Relaxed crystal structures

PtAu2O5 (P2/m), relaxed in r2SCAN:
{"group": "P2/m", "cell": {"a": 5.378, "b": 3.091, "c": 6.481, "beta": 101.4}, "sites": [["Pt", "1a", 0, 0, 0], ["Au", "2n", 0.3071, 0.5, 0.6392], ["O", "1g", 0.5, 0, 0.5], ["O", "2m", 0.1065, 0, 0.7244], ["O", "2n", 0.2274, 0.5, 0.0877]]}

PtAu2O5 (P21/m), relaxed in r2SCAN:
{"group": "P2_1/m", "cell": {"a": 6.165, "b": 6.304, "c": 6.281, "beta": 91.47}, "sites": [["Pt", "2e", 0.0025, 0.25, -0.002], ["Au", "2b", 0.5, 0, 0], ["Au", "2c", 0, 0, 0.5], ["O", "2e", 0.3155, 0.25, 0.0849], ["O", "2e", 0.6874, 0.25, 0.9082], ["O", "4f", 0.0698, -0.0048, 0.8129], ["O", "2e", 0.1889, 0.25, 0.4982]]}

PtAu2O5 (P21/c), relaxed in r2SCAN:
{"group": "P2_1/c", "cell": {"a": 6.329, "b": 4.562, "c": 14.219, "beta": 103.71}, "sites": [["Pt", "4e", 0.8344, 0.4943, 0.165], ["Au", "4e", 0.3329, 0.5212, 0.1555], ["Au", "2a", 0, 0, 0], ["Au", "2b", 0.5, 0, 0], ["O", "4e", 0.7905, 0.855, 0.0761], ["O", "4e", 0.0417, 0.358, 0.0845], ["O", "4e", 0.5464, 0.3577, 0.0829], ["O", "4e", 0.1244, 0.655, 0.2418], ["O", "4e", 0.6199, 0.6498, 0.2318]]}

PtAu2O5 (Cmmm), relaxed in r2SCAN:
{"group": "Cmmm", "cell": {"a": 9.717, "b": 14.671, "c": 3.124}, "sites": [["Pt", "4f", 0.25, 0.25, 0.5], ["Au", "4i", 0, 0.1006, 0], ["Au", "4i", 0, 0.3658, 0], ["O", "4g", 0.1323, 0, 0], ["O", "8p", 0.14, 0.2043, 0], ["O", "8q", 0.1348, 0.3644, 0.5]]}

Au2O3 (P21/m), no spin, relaxed in r2SCAN:
{"group": "P2_1/m", "cell": {"a": 6.045, "b": 6.269, "c": 3.721, "beta": 80.91}, "sites": [["Au", "2e", -0.0003, 0.25, 0.0028], ["Au", "2b", 0.5, 0, 0], ["O", "4f", 0.1692, -0.0003, 0.1702], ["O", "2e", 0.5274, 0.25, 0.3167]]}

PtAu2O5 (P-1), relaxed in r2SCAN:
{"group": "P-1", "cell": {"a": 7.771, "b": 10.969, "c": 6.29, "alpha": 72.8, "beta": 101.9, "gamma": 84.19}, "sites": [["Pt", "2i", 0.0901, 0.0991, 0.0973], ["Pt", "2i", 0.089, 0.0983, 0.5973], ["Au", "2i", 0.1699, 0.3764, 0.2263], ["Au", "2i", 0.1675, 0.3779, 0.7252], ["Au", "1d", 0.5, 0, 0], ["Au", "1f", 0.5, 0, 0.5], ["Au", "1e", 0.5, 0.5, 0], ["Au", "1h", 0.5, 0.5, 0.5], ["O", "2i", 0.9208, 0.0941, 0.3055], ["O", "2i", 0.9187, 0.0939, 0.8072], ["O", "2i", 0.2537, 0.1044, 0.3881], ["O", "2i", 0.2537, 0.1045, 0.8835], ["O", "2i", 0.0648, 0.2918, 0.9933], ["O", "2i", 0.0657, 0.2913, 0.493], ["O", "2i", 0.2444, 0.4782, 0.9429], ["O", "2i", 0.2443, 0.4783, 0.4439], ["O", "2i", 0.5444, 0.1014, 0.2089], ["O", "2i", 0.5369, 0.3854, 0.3188]]}

PtAu2O5 (Pmma), relaxed in r2SCAN:
{"group": "Pmma", "cell": {"a": 7.215, "b": 5.257, "c": 6.111}, "sites": [["Pt", "2a", 0, 0, 0], ["Au", "2c", 0, 0, 0.5], ["Au", "2f", 0.25, 0.5, 0.2486], ["O", "2e", 0.25, 0, 0.8788], ["O", "8l", 0.0426, 0.2454, 0.25]]}

PtAu2O5 (Imma), relaxed in r2SCAN:
{"group": "Imma", "cell": {"a": 6.285, "b": 7.127, "c": 10.463}, "sites": [["Pt", "4a", 0, 0, 0], ["Au", "4b", 0, 0, 0.5], ["Au", "4c", 0.25, 0.25, 0.25], ["O", "4e", 0, 0.25, 0.9249], ["O", "16j", 0.2512, 0.0451, 0.1179]]}

PtAu2O5 (P-1), relaxed in r2SCAN:
{"group": "P-1", "cell": {"a": 6.142, "b": 7.135, "c": 6.42, "alpha": 84.04, "beta": 66.46, "gamma": 64.03}, "sites": [["Pt", "1a", 0, 0, 0], ["Pt", "1b", 0, 0, 0.5], ["Au", "1d", 0.5, 0, 0], ["Au", "1f", 0.5, 0, 0.5], ["Au", "1c", 0, 0.5, 0], ["Au", "1g", 0, 0.5, 0.5], ["O", "2i", 0.1781, 0.1894, 0.9384], ["O", "2i", 0.1824, 0.1898, 0.4291], ["O", "2i", 0.2435, 0.8702, 0.1739], ["O", "2i", 0.2435, 0.8754, 0.6738], ["O", "2i", 0.7946, 0.508, 0.3282]]}

PtAu2O5 (C2/m), relaxed in r2SCAN:
{"group": "C2/m", "cell": {"a": 12.362, "b": 6.309, "c": 8.92, "beta": 135.26}, "sites": [["Pt", "2a", 0, 0, 0], ["Pt", "2b", 0, 0.5, 0], ["Au", "4e", 0.25, 0.25, 0], ["Au", "4f", 0.25, 0.25, 0.5], ["O", "4i", 0.1977, 0, 0.081], ["O", "4i", 0.2027, 0.5, 0.0923], ["O", "8j", 0.9412, 0.2484, 0.8129], ["O", "4i", 0.3403, 0, 0.4934]]}

PtAu2O5 (P21/m), relaxed in r2SCAN:
{"group": "P2_1/m", "cell": {"a": 5.653, "b": 6.28, "c": 12.329, "beta": 98.89}, "sites": [["Pt", "2e", -0.0013, 0.25, -0.0025], ["Pt", "2b", 0.5, 0, 0], ["Au", "2e", 0.4276, 0.25, 0.3427], ["Au", "2e", 0.5804, 0.25, 0.6576], ["Au", "4f", 0.9244, -0.0002, 0.3438], ["O", "2e", 0.3538, 0.25, 0.0724], ["O", "2e", 0.6431, 0.25, 0.9253], ["O", "4f", 0.8544, 0.0052, 0.0723], ["O", "4f", 0.6232, -0.0021, 0.4075], ["O", "4f", 0.2238, 0.0027, 0.2782], ["O", "2e", 0.0247, 0.25, 0.438], ["O", "2e", 0.1791, 0.25, 0.7486]]}

PtO2 (Pnma), no spin, relaxed in r2SCAN:
{"group": "Pnma", "cell": {"a": 9.493, "b": 3.122, "c": 4.572}, "sites": [["Pt", "4c", 0.1335, 0.25, 0.0931], ["O", "4c", 0.7491, 0.25, 0.0378], ["O", "4c", 0.9875, 0.25, 0.7688]]}

PtAu2O5 (P-1), relaxed in r2SCAN:
{"group": "P-1", "cell": {"a": 4.304, "b": 7.803, "c": 6.195, "alpha": 104.08, "beta": 95.73, "gamma": 85.55}, "sites": [["Pt", "2i", 0.0302, 0.185, 0.165], ["Au", "2i", 0.0266, 0.1901, 0.6647], ["Au", "1e", 0.5, 0.5, 0], ["Au", "1h", 0.5, 0.5, 0.5], ["O", "2i", 0.2058, 0.0358, 0.8795], ["O", "2i", 0.2987, 0.1118, 0.4108], ["O", "2i", 0.7368, 0.2629, 0.9181], ["O", "2i", 0.8703, 0.3343, 0.4479], ["O", "2i", 0.2554, 0.4125, 0.2047]]}

PtAu2O5 (P21/m), relaxed in r2SCAN+rVV10:
{"group": "P2_1/m", "cell": {"a": 6.101, "b": 6.278, "c": 6.246, "beta": 92.13}, "sites": [["Pt", "2e", 0.0027, 0.25, -0.0023], ["Au", "2b", 0.5, 0, 0], ["Au", "2c", 0, 0, 0.5], ["O", "2e", 0.3175, 0.25, 0.0918], ["O", "2e", 0.6856, 0.25, 0.9017], ["O", "4f", 0.0727, -0.0052, 0.8137], ["O", "2e", 0.1935, 0.25, 0.5017]]}

PtAu2O5 (P-1), relaxed in r2SCAN+rVV10:
{"group": "P-1", "cell": {"a": 4.214, "b": 7.821, "c": 6.183, "alpha": 104.23, "beta": 96.18, "gamma": 85.53}, "sites": [["Pt", "2i", 0.031, 0.1844, 0.1641], ["Au", "2i", 0.0298, 0.1886, 0.6638], ["Au", "1e", 0.5, 0.5, 0], ["Au", "1h", 0.5, 0.5, 0.5], ["O", "2i", 0.2097, 0.0352, 0.8796], ["O", "2i", 0.3081, 0.1116, 0.4105], ["O", "2i", 0.7315, 0.2611, 0.915], ["O", "2i", 0.874, 0.3338, 0.4481], ["O", "2i", 0.2504, 0.4136, 0.2031]]}

PtAu2O5 (P21/m), relaxed in r2SCAN:
{"group": "P2_1/m", "cell": {"a": 6.238, "b": 6.299, "c": 6.292, "beta": 111.71}, "sites": [["Pt", "2e", 0.0079, 0.25, 0.005], ["Au", "2b", 0.5, 0, 0], ["Au", "2c", 0, 0, 0.5], ["O", "2e", 0.3508, 0.25, 0.0946], ["O", "2e", 0.6681, 0.25, 0.9321], ["O", "4f", 0.9293, 0.0039, 0.7847], ["O", "2e", 0.202, 0.25, 0.5975]]}

PtAu2O5 (P21/c), relaxed in r2SCAN:
{"group": "P2_1/c", "cell": {"a": 5.461, "b": 10.732, "c": 7.087, "beta": 90.35}, "sites": [["Pt", "4e", 0.1197, 0.2422, 0.0284], ["Au", "4e", 0.0988, 0.5211, 0.7996], ["Au", "4e", 0.3904, 0.6361, 0.2254], ["O", "4e", 0.0754, 0.6024, 0.3717], ["O", "4e", 0.1271, 0.1614, 0.7739], ["O", "4e", 0.2059, 0.6579, 0.9767], ["O", "4e", 0.3053, 0.1125, 0.4249], ["O", "4e", 0.4206, 0.1395, 0.0401]]}

PtAu2O5 (P21/c), relaxed in r2SCAN+rVV10:
{"group": "P2_1/c", "cell": {"a": 5.439, "b": 10.644, "c": 7.056, "beta": 90.19}, "sites": [["Pt", "4e", 0.1252, 0.2419, 0.0254], ["Au", "4e", 0.1012, 0.5221, 0.7991], ["Au", "4e", 0.3855, 0.6354, 0.2289], ["O", "4e", 0.0703, 0.601, 0.3755], ["O", "4e", 0.1321, 0.1608, 0.7713], ["O", "4e", 0.2034, 0.6591, 0.9792], ["O", "4e", 0.3108, 0.1114, 0.4233], ["O", "4e", 0.4265, 0.1379, 0.0354]]}
